Relaxed structures from a DFT study of self-trapped holes (a peroxide at charge +2) in amorphous In-Ga-Zn oxide (In:Ga:Zn = 4:2:3)

They can include metastable forms and reference structures, such as a clean host or a free molecule. Learned potentials proposed many of the starting structures, and made any amorphous part.

A periodic cell (Ga16In32O96Zn24, charge +2), relaxed in r2SCAN:
168
Lattice="12.8314 0 0 0 12.8314 0 0 0 12.8314" pbc="T T T"
O 11.656 1.577 0.017
O 4.779 2.742 0.146
Zn 7.318 9.483 0.236
In 6.728 1.814 0.34
O 5.487 10.383 0.334
O 12.408 4.474 0.403
O 0.72 12.364 0.361
Zn 4.245 8.967 0.522
O 9.582 12.544 0.46
O 8.626 2.732 0.739
O 6.264 5.678 0.779
Zn 8.345 6.136 0.814
Zn 0.48 1.44 0.874
O 1.979 6.576 1.022
In 1.736 4.419 1.097
O 1.996 2.354 1.203
O 7.838 7.928 1.211
In 3.737 1.114 1.267
O 11.799 7.131 1.431
O 5.803 0.429 1.542
Zn 5.23 4.171 1.491
In 10.248 1.588 1.585
Zn 11.425 9.1 1.607
In 1.66 10.976 1.609
O 7.708 10.615 1.841
O 9.116 5.069 2.227
O 4.627 7.95 2.195
O 3.538 11.665 2.207
In 11.33 5.02 2.289
Zn 6.373 7.109 2.311
In 5.744 11.255 2.315
Zn 3.487 6.416 2.382
In 9.397 11.618 2.398
O 11.26 12.7 2.419
O 6.489 3.047 2.464
O 3.579 4.505 2.485
O 0.484 9.428 2.477
In 0.758 7.315 2.73
Ga 8.274 3.368 2.752
O 11.183 3.007 2.858
Zn 8.2 8.907 2.93
O 0.591 5.149 2.993
O 10.099 9.635 2.974
O 8.853 1.573 3.302
O 3.908 1.456 3.376
Zn 5.903 1.397 3.525
O 1.129 11.922 3.486
O 7.711 7.139 3.819
O 6.114 9.618 3.785
O 2.594 7.304 3.948
Ga 12.3 12.611 3.879
O 10.861 6.241 3.993
Zn 3.513 3.22 4.051
Ga 9.056 5.903 4.122
O 5.573 12.309 4.213
In 4.352 8.561 4.256
In 3.379 12.339 4.267
O 8.646 11.735 4.373
O 1.666 2.762 4.461
O 8.779 4.061 4.476
Ga 0.726 4.302 4.608
In 0.677 10.061 4.625
O 0.154 7.926 4.846
O 2.962 10.143 4.818
In 10.541 2.664 4.875
Zn 9.977 10.163 4.977
O 11.671 11.229 5.012
Ga 8.272 0.62 5.123
O 12.316 1.118 5.141
O 5.343 6.976 5.178
O 6.901 1.976 5.252
In 6.751 10.874 5.383
O 11.998 4.006 5.533
Ga 1.204 1.542 5.738
O 2.164 0.015 5.9
O 4.259 3.483 5.912
Zn 5.058 5.257 5.913
In 11.284 7.031 5.886
O 9.81 1.072 6.032
O 1.633 5.124 6.029
In 1.791 7.161 5.972
O 8.247 9.385 6.002
Zn 7.741 3.584 6.063
O 9.158 6.596 6.052
In 7.173 7.436 6.115
Zn 11.222 12.63 6.473
O 5.095 10.414 6.606
O 7.393 12.529 6.593
Zn 5.606 1.944 6.706
O 6.862 5.173 6.732
O 11.05 8.998 6.675
Ga 3.262 9.965 6.703
O 1.076 10.211 6.722
O 3.39 8.122 6.842
O 9.486 3.513 7.047
O 4.424 0.63 7.402
O 1.237 2.399 7.417
In 2.844 4.024 7.497
Zn 9.379 5.391 7.55
In 12.435 3.962 7.551
Zn 9.38 9.435 7.623
Zn 1.663 12.007 7.613
O 11.382 5.833 7.71
O 0.592 7.656 7.736
Ga 12.615 9.295 7.67
O 4.336 5.502 7.866
O 10.102 11.475 7.875
O 12.569 12.662 7.968
Ga 8.399 12.209 8.093
O 6.125 7.796 8.209
Ga 4.324 7.308 8.279
In 5.244 11.643 8.292
O 3.107 10.817 8.364
O 6.396 2.687 8.46
O 11.688 2.436 8.757
In 9.581 2.512 8.803
O 1.24 4.774 8.784
In 6.301 4.774 8.78
O 7.218 10.992 8.768
Ga 3.757 1.289 8.982
Ga 0.382 1.341 9.051
O 8.391 0.851 9.22
O 8.394 5.105 9.193
O 2.125 0.417 9.274
In 0.009 6.434 9.27
O 8.977 8.577 9.276
Ga 11.513 11.684 9.259
O 3.54 3.051 9.444
O 12.155 9.884 9.397
O 3.207 7.692 9.706
In 6.894 9.149 9.774
O 5.167 0.444 9.898
Zn 3.312 9.585 9.911
Ga 6.768 1.522 9.963
O 5.087 10.332 10.212
Zn 1.851 3.751 10.345
In 8.934 6.631 10.439
O 5.405 5.183 10.64
O 11.867 5.152 10.596
O 12.626 12.545 10.566
O 0.768 2.229 10.736
O 10.222 11.624 10.658
O 9.924 2.766 10.841
In 10.014 9.54 10.966
O 0.62 7.453 11.129
O 7.046 2.889 11.248
O 7.14 7.506 11.158
Zn 0.166 9.373 11.235
Zn 4.404 3.711 11.348
O 10.549 7.604 11.311
In 1.751 12.598 11.289
In 11.866 3.211 11.43
O 2.005 10.256 11.391
O 8.062 10.166 11.474
In 2.582 6.815 11.643
Zn 8.543 12.089 11.647
O 6.961 0.281 11.668
In 5.255 11.863 11.665
Ga 8.654 3.579 11.842
O 2.596 4.698 11.856
Ga 5.865 6.428 11.911
O 9.097 5.312 12.109
O 4.404 7.465 12.234
O 3.512 0.021 12.279
In 11.927 6.392 12.301
In 11.502 12.208 12.397
O 11.631 9.995 12.572
O 2.313 9.672 12.75

A periodic cell (Ga16In32O96Zn24, charge +2), relaxed in HSE06:
168
Lattice="12.8314 0 0 0 12.8314 0 0 0 12.8314" pbc="T T T"
O 11.66 1.575 0.025
O 4.794 2.748 0.132
Zn 7.311 9.489 0.242
In 6.732 1.81 0.328
O 5.481 10.39 0.335
O 12.398 4.488 0.41
O 0.723 12.352 0.38
Zn 4.247 8.965 0.522
O 9.607 12.532 0.467
O 8.63 2.714 0.717
O 6.255 5.688 0.778
Zn 8.33 6.118 0.826
Zn 0.48 1.414 0.903
O 1.96 6.562 1.023
In 1.73 4.422 1.092
In 3.743 1.145 1.246
O 1.992 2.366 1.172
O 7.837 7.927 1.212
O 11.806 7.124 1.43
O 5.788 0.432 1.521
Zn 5.238 4.167 1.488
In 10.247 1.584 1.579
Zn 11.435 9.095 1.609
In 1.659 10.97 1.625
O 7.701 10.629 1.844
O 9.123 5.055 2.232
O 4.622 7.946 2.203
O 3.532 11.633 2.225
In 11.33 5.022 2.294
Zn 6.371 7.118 2.308
In 5.74 11.263 2.31
Zn 3.465 6.42 2.38
In 9.393 11.618 2.395
O 11.245 12.71 2.443
O 6.503 3.042 2.454
O 3.581 4.507 2.471
O 0.495 9.414 2.487
In 0.756 7.309 2.736
O 11.178 3.009 2.84
Ga 8.282 3.36 2.755
Zn 8.207 8.906 2.918
O 0.584 5.151 2.998
O 10.095 9.648 2.964
O 8.86 1.579 3.286
O 3.902 1.45 3.352
Zn 5.901 1.396 3.514
O 1.115 11.894 3.496
O 7.717 7.132 3.817
O 6.099 9.634 3.786
Ga 12.291 12.586 3.891
Zn 3.507 3.214 4.039
O 10.858 6.228 4.003
O 2.585 7.312 3.952
Ga 9.054 5.895 4.131
In 4.352 8.562 4.244
O 5.568 12.309 4.201
In 3.387 12.33 4.254
O 8.639 11.745 4.357
O 1.664 2.766 4.458
O 8.793 4.051 4.478
Ga 0.73 4.305 4.609
In 0.681 10.049 4.632
In 10.556 2.654 4.841
O 2.969 10.131 4.828
O 0.152 7.922 4.858
Zn 9.962 10.181 4.968
O 11.669 11.214 5.025
Ga 8.278 0.621 5.126
O 12.334 1.097 5.142
O 5.346 7.005 5.195
O 6.901 1.966 5.255
In 6.744 10.879 5.378
O 12.008 3.973 5.527
Ga 1.216 1.537 5.726
O 2.191 0.021 5.886
O 4.247 3.497 5.909
Zn 5.061 5.274 5.928
In 11.273 7.031 5.884
O 9.827 1.088 6
O 1.638 5.134 6.018
In 1.787 7.166 5.976
O 8.243 9.39 6.001
Zn 7.753 3.579 6.067
O 9.153 6.596 6.054
In 7.177 7.441 6.11
Zn 11.232 12.639 6.486
O 5.103 10.436 6.612
O 7.422 12.512 6.582
Zn 5.59 1.96 6.707
O 6.859 5.172 6.728
O 11.053 8.976 6.691
Ga 3.285 9.956 6.701
O 1.069 10.205 6.718
O 3.374 8.117 6.859
O 9.46 3.514 7.089
O 4.435 0.628 7.428
O 1.255 2.394 7.405
In 2.845 4.033 7.489
In 12.437 3.956 7.533
Zn 9.383 5.394 7.564
Zn 9.386 9.429 7.624
Zn 1.672 12.002 7.601
O 11.397 5.822 7.69
O 0.598 7.649 7.75
Ga 12.619 9.283 7.668
O 4.337 5.504 7.876
O 10.107 11.489 7.884
O 12.583 12.655 7.991
Ga 8.398 12.201 8.097
O 6.117 7.824 8.208
Ga 4.328 7.31 8.283
In 5.235 11.646 8.303
O 3.111 10.81 8.355
O 6.372 2.7 8.465
O 11.693 2.408 8.682
In 9.616 2.474 8.797
O 1.23 4.768 8.755
In 6.309 4.779 8.775
O 7.203 11.009 8.776
Ga 3.757 1.29 8.997
Ga 0.404 1.357 9.02
O 8.384 0.86 9.202
O 8.363 5.191 9.19
O 2.128 0.418 9.295
In 0.009 6.419 9.261
O 8.969 8.601 9.293
Ga 11.526 11.674 9.272
O 3.52 3.052 9.438
O 12.162 9.879 9.388
O 3.231 7.695 9.722
In 6.89 9.168 9.771
O 5.168 0.457 9.913
Zn 3.321 9.59 9.916
Ga 6.765 1.528 9.95
O 5.088 10.356 10.22
Zn 1.831 3.753 10.328
In 8.894 6.664 10.469
O 5.426 5.179 10.642
O 11.915 5.152 10.615
O 12.643 12.492 10.601
O 0.725 2.243 10.701
O 10.23 11.615 10.662
O 9.951 2.809 10.816
In 10.011 9.541 10.976
O 0.622 7.45 11.123
O 7.066 2.868 11.241
O 7.105 7.537 11.166
Zn 0.165 9.375 11.222
Zn 4.389 3.723 11.333
O 10.533 7.602 11.32
In 1.752 12.574 11.298
O 2.01 10.248 11.423
In 11.871 3.223 11.465
O 8.073 10.161 11.484
In 2.572 6.807 11.636
O 6.961 0.269 11.677
In 5.254 11.876 11.676
Zn 8.547 12.078 11.667
Ga 8.66 3.574 11.829
O 2.579 4.702 11.841
Ga 5.85 6.432 11.911
O 9.057 5.312 12.1
O 3.504 0.022 12.285
In 11.932 6.407 12.297
O 4.376 7.441 12.259
In 11.511 12.196 12.399
O 11.629 9.99 12.569
O 2.319 9.7 12.753

A periodic cell (Ga16In32O96Zn24, charge +1, net moment 1 μB), relaxed in r2SCAN:
168
Lattice="12.8314 0 0 0 12.8314 0 0 0 12.8314" pbc="T T T"
O 11.661 1.576 0.006
O 4.798 2.721 0.128
Zn 7.321 9.46 0.186
In 6.748 1.781 0.316
O 2.213 9.409 0.267
O 5.462 10.327 0.307
O 0.728 12.32 0.3
O 12.401 4.474 0.412
O 9.591 12.54 0.451
Zn 4.131 8.961 0.576
Zn 0.545 1.419 0.723
O 8.64 2.719 0.724
O 6.284 5.653 0.762
Zn 8.363 6.142 0.801
O 1.985 6.549 1.043
In 1.743 4.41 1.101
In 3.743 1.093 1.235
O 2.011 2.349 1.186
O 7.836 7.924 1.204
O 11.802 7.135 1.436
O 5.812 0.418 1.523
Zn 5.236 4.153 1.469
In 10.27 1.58 1.586
Zn 11.386 9.095 1.648
In 1.654 10.965 1.63
O 7.702 10.63 1.782
O 9.118 5.066 2.215
O 4.648 7.92 2.213
O 3.538 11.699 2.185
In 11.332 5.024 2.296
Zn 6.38 7.073 2.283
In 5.737 11.245 2.273
O 6.5 3.042 2.444
Zn 3.487 6.406 2.399
In 9.388 11.616 2.384
O 11.258 12.692 2.417
O 3.595 4.496 2.478
O 0.417 9.439 2.54
Ga 8.286 3.356 2.733
In 0.768 7.329 2.73
O 11.144 3.018 2.876
Zn 8.134 8.925 2.927
O 0.589 5.157 2.998
O 10.05 9.626 2.987
O 3.92 1.467 3.35
O 8.818 1.542 3.262
Zn 5.912 1.393 3.496
O 1.137 11.938 3.479
O 6.142 9.62 3.75
O 7.69 7.122 3.813
Ga 12.312 12.64 3.868
Zn 3.529 3.221 4.044
O 10.848 6.242 3.987
O 2.6 7.322 3.954
Ga 9.043 5.903 4.113
In 4.373 8.564 4.246
O 5.573 12.303 4.182
In 3.379 12.363 4.244
O 1.676 2.785 4.445
O 8.645 11.733 4.361
O 8.779 4.054 4.461
Ga 0.75 4.33 4.619
In 0.655 10.07 4.633
O 2.972 10.155 4.796
In 10.56 2.707 4.91
O 0.153 7.908 4.854
Zn 9.996 10.145 4.97
O 11.671 11.26 4.994
Ga 8.276 0.637 5.076
O 12.327 1.152 5.127
O 6.897 1.989 5.227
O 5.342 6.997 5.21
In 6.769 10.887 5.352
O 12.022 4.049 5.555
Ga 1.212 1.576 5.739
O 2.168 0.044 5.877
O 4.275 3.493 5.9
Zn 5.066 5.265 5.908
In 11.286 7.017 5.883
O 9.808 1.087 5.996
Zn 7.737 3.588 6.048
O 1.673 5.154 6.021
O 9.156 6.591 6.045
In 1.79 7.193 5.989
O 8.231 9.388 5.993
In 7.178 7.448 6.131
Zn 11.222 12.652 6.449
O 11.021 9.016 6.583
O 5.136 10.394 6.576
O 7.379 12.558 6.561
Zn 5.616 1.946 6.69
O 6.87 5.173 6.729
Ga 3.296 9.983 6.665
O 1.053 10.221 6.711
O 3.39 8.143 6.858
O 9.49 3.519 7.025
O 4.431 0.64 7.388
O 1.266 2.458 7.394
In 2.858 4.036 7.491
Zn 9.386 5.397 7.547
In 12.473 3.986 7.581
Ga 12.558 9.33 7.645
Zn 9.384 9.462 7.601
Zn 1.655 12.027 7.587
O 11.383 5.844 7.724
O 0.552 7.693 7.731
O 10.08 11.515 7.831
O 4.355 5.508 7.863
O 12.571 12.679 7.928
Ga 8.39 12.241 8.055
O 6.151 7.796 8.2
Ga 4.349 7.318 8.275
O 3.14 10.869 8.283
In 5.259 11.644 8.263
O 6.403 2.686 8.449
O 11.69 2.438 8.732
O 7.238 11.009 8.749
In 9.585 2.538 8.795
O 1.265 4.841 8.785
In 6.307 4.77 8.775
Ga 3.752 1.294 8.969
Ga 0.333 1.31 9.143
O 8.398 0.871 9.195
O 8.407 5.088 9.191
O 8.997 8.55 9.231
Ga 11.501 11.71 9.219
O 2.11 0.45 9.255
In 0.015 6.494 9.295
O 11.962 9.894 9.301
O 3.552 3.06 9.438
O 3.244 7.689 9.703
In 6.933 9.161 9.765
Zn 3.269 9.606 9.85
O 5.167 0.444 9.88
Ga 6.771 1.506 9.947
O 5.096 10.32 10.157
Zn 1.861 3.788 10.328
In 8.939 6.635 10.428
O 12.593 12.677 10.499
O 5.42 5.171 10.64
O 11.881 5.17 10.588
O 0.758 2.308 10.749
O 10.246 11.638 10.662
O 9.93 2.778 10.83
In 10.175 9.526 10.849
O 1.902 10.369 10.976
O 7.143 7.496 11.137
O 7.057 2.861 11.238
O 0.658 7.435 11.194
In 1.772 12.449 11.209
Zn 4.411 3.694 11.336
O 10.555 7.583 11.309
In 11.856 3.241 11.441
O 8.159 10.097 11.444
O 6.967 0.232 11.648
In 2.629 6.801 11.637
In 5.238 11.827 11.639
Zn 8.545 12.018 11.654
Ga 8.653 3.575 11.836
Zn 0.51 9.325 11.806
O 2.624 4.691 11.863
Ga 5.873 6.427 11.907
O 9.098 5.306 12.096
O 3.51 0.009 12.245
In 11.934 6.393 12.307
O 4.426 7.46 12.269
In 11.506 12.209 12.369
O 11.675 9.984 12.628

A periodic cell (Ga16In32O96Zn24, charge +1, net moment 1 μB), relaxed in HSE06:
168
Lattice="12.8314 0 0 0 12.8314 0 0 0 12.8314" pbc="T T T"
O 11.657 1.579 0.01
O 4.815 2.729 0.118
Zn 7.32 9.463 0.194
In 6.75 1.777 0.302
O 2.211 9.404 0.281
O 5.459 10.342 0.31
O 0.73 12.315 0.308
O 12.39 4.498 0.417
O 9.614 12.53 0.457
Zn 4.16 8.951 0.575
Zn 0.553 1.414 0.709
O 8.64 2.7 0.703
O 6.275 5.667 0.764
Zn 8.348 6.125 0.819
O 1.963 6.544 1.044
In 1.743 4.419 1.094
In 3.751 1.118 1.221
O 2.016 2.367 1.151
O 7.834 7.924 1.213
O 11.807 7.134 1.44
O 5.805 0.428 1.514
Zn 5.248 4.151 1.469
In 10.267 1.575 1.581
Zn 11.399 9.096 1.648
In 1.648 10.969 1.641
O 7.697 10.646 1.784
O 9.124 5.053 2.224
O 4.646 7.914 2.225
O 3.529 11.687 2.191
In 11.332 5.028 2.302
Zn 6.381 7.078 2.291
In 5.739 11.258 2.269
O 6.513 3.048 2.447
Zn 3.463 6.414 2.397
In 9.385 11.617 2.385
O 11.24 12.7 2.439
O 3.597 4.504 2.463
O 0.435 9.428 2.546
Ga 8.295 3.349 2.742
In 0.763 7.323 2.739
O 11.137 3.021 2.856
Zn 8.137 8.927 2.922
O 0.58 5.162 3.001
O 10.049 9.638 2.977
O 3.918 1.462 3.331
O 8.826 1.547 3.252
Zn 5.914 1.396 3.489
O 1.123 11.912 3.486
O 6.133 9.633 3.747
O 7.7 7.111 3.818
Ga 12.304 12.618 3.876
Zn 3.524 3.219 4.026
O 10.848 6.226 4.001
O 2.591 7.337 3.957
Ga 9.046 5.892 4.129
In 4.375 8.567 4.238
O 5.568 12.301 4.171
In 3.388 12.356 4.23
O 8.638 11.741 4.348
O 1.671 2.791 4.417
O 8.8 4.042 4.47
Ga 0.754 4.333 4.618
In 0.659 10.06 4.637
O 2.983 10.146 4.804
In 10.579 2.693 4.875
O 0.15 7.905 4.863
Zn 9.987 10.155 4.964
O 11.67 11.246 5.004
Ga 8.284 0.636 5.081
O 12.347 1.133 5.124
O 6.902 1.978 5.235
O 5.347 7.026 5.223
In 6.764 10.89 5.347
O 12.034 4.01 5.548
Ga 1.232 1.581 5.715
O 2.191 0.051 5.856
O 4.268 3.508 5.887
Zn 5.072 5.281 5.917
In 11.281 7.012 5.886
O 9.828 1.1 5.969
O 1.68 5.169 6.005
In 1.786 7.201 5.99
O 8.228 9.388 5.99
Zn 7.756 3.58 6.06
O 9.156 6.587 6.054
In 7.185 7.446 6.13
O 7.408 12.541 6.55
Zn 11.237 12.659 6.459
O 11.024 8.993 6.601
O 5.145 10.416 6.582
Zn 5.592 1.968 6.687
O 6.868 5.171 6.722
Ga 3.318 9.979 6.663
O 1.043 10.213 6.704
O 3.376 8.142 6.87
O 9.472 3.513 7.075
O 1.305 2.479 7.349
O 4.435 0.644 7.411
In 2.859 4.044 7.475
In 12.491 3.951 7.561
Zn 9.403 5.392 7.57
Ga 12.563 9.317 7.648
Zn 9.387 9.447 7.602
Zn 1.66 12.03 7.567
O 11.41 5.814 7.698
O 0.557 7.684 7.744
O 10.081 11.519 7.843
O 4.354 5.509 7.868
O 12.578 12.656 7.95
Ga 8.386 12.227 8.058
O 6.145 7.818 8.197
Ga 4.351 7.319 8.274
O 3.138 10.869 8.271
In 5.244 11.65 8.272
O 6.383 2.703 8.447
O 11.71 2.392 8.68
In 9.628 2.482 8.789
O 1.255 4.826 8.766
In 6.317 4.78 8.768
O 7.217 11.021 8.753
Ga 3.744 1.297 8.982
O 8.388 0.872 9.18
Ga 0.316 1.272 9.196
O 8.372 5.187 9.187
Ga 11.505 11.685 9.225
O 2.104 0.458 9.284
In 0.015 6.464 9.276
O 8.989 8.575 9.253
O 11.972 9.879 9.309
O 3.539 3.062 9.435
O 3.265 7.69 9.713
In 6.922 9.178 9.761
O 5.166 0.458 9.889
Ga 6.763 1.516 9.926
Zn 3.271 9.611 9.853
O 5.095 10.343 10.162
Zn 1.852 3.777 10.313
In 8.897 6.67 10.467
O 12.608 12.653 10.516
O 5.444 5.168 10.641
O 11.895 5.19 10.606
O 10.258 11.633 10.668
O 0.714 2.33 10.754
O 9.951 2.823 10.804
In 10.154 9.531 10.866
O 1.94 10.357 11.038
O 7.071 2.84 11.227
O 0.652 7.433 11.177
O 7.105 7.536 11.153
In 1.788 12.41 11.219
Zn 4.402 3.707 11.325
O 10.515 7.595 11.356
In 11.85 3.273 11.479
O 8.158 10.103 11.45
In 2.615 6.799 11.622
In 5.238 11.837 11.644
O 6.962 0.222 11.657
Zn 0.475 9.336 11.727
Zn 8.547 12.017 11.675
Ga 8.652 3.568 11.822
O 2.609 4.701 11.847
Ga 5.859 6.43 11.908
O 9.047 5.304 12.09
O 3.512 0.014 12.251
In 11.936 6.419 12.307
O 4.396 7.431 12.287
In 11.512 12.207 12.37
O 11.676 9.993 12.619
